Relaxed crystal structures

UB6 (Pm-3m), relaxed in r2SCAN:
{"group": "Pm-3m", "cell": {"a": 4.089}, "sites": [["U", "1a", 0, 0, 0], ["B", "6f", 0.198, 0.5, 0.5]]}

ZrB6 (Pm-3m), relaxed in r2SCAN:
{"group": "Pm-3m", "cell": {"a": 4.063}, "sites": [["Zr", "1a", 0, 0, 0], ["B", "6f", 0.1984, 0.5, 0.5]]}

B6Bi (Pm-3m), relaxed in r2SCAN:
{"group": "Pm-3m", "cell": {"a": 4.212}, "sites": [["Bi", "1a", 0, 0, 0], ["B", "6f", 0.202, 0.5, 0.5]]}
